Relaxed surfaces of MoB2O6 (C2)

Miller indices refer to the conventional cell with roughly a = 8.8 Å, b = 4.3 Å, c = 6.0 Å, beta = 101.2°. A slab's termination, or an adsorbate's site, needn't be the most stable one. Unless it was free, the lattice is the bulk crystal's, which may come from another functional.

A (20-1) slab (6 B, 3 Mo and 18 O atoms), relaxed in r2SCAN:
27
Lattice="4.3656 0 0 2.1828 6.689 0 0 0 24.8968" pbc="T T F"
O 1.778 4.778 7.29
O 4.094 3.022 8.261
O 2.255 1.636 8.597
B 3.623 1.786 8.586
Mo 5.164 4.502 8.63
B 1.434 0.559 8.775
O 4.437 0.703 8.771
O 4.082 5.983 8.968
O 1.791 4.276 9.985
O 3.943 2.419 11.107
O 1.894 0.673 12.042
Mo 2.948 2.154 12.448
O 2.251 5.967 12.389
B 3.614 6.111 12.353
B 5.797 4.885 12.543
O 4.434 5.03 12.508
O 1.894 3.634 12.855
O 3.943 1.889 13.79
O 1.791 0.032 14.912
O 1.899 5.014 15.929
O 4.437 3.604 16.126
B 1.434 3.749 16.121
B 3.623 2.521 16.31
O 2.255 2.671 16.299
Mo 2.981 6.495 16.267
O 4.094 1.286 16.635
O 3.961 6.218 17.606
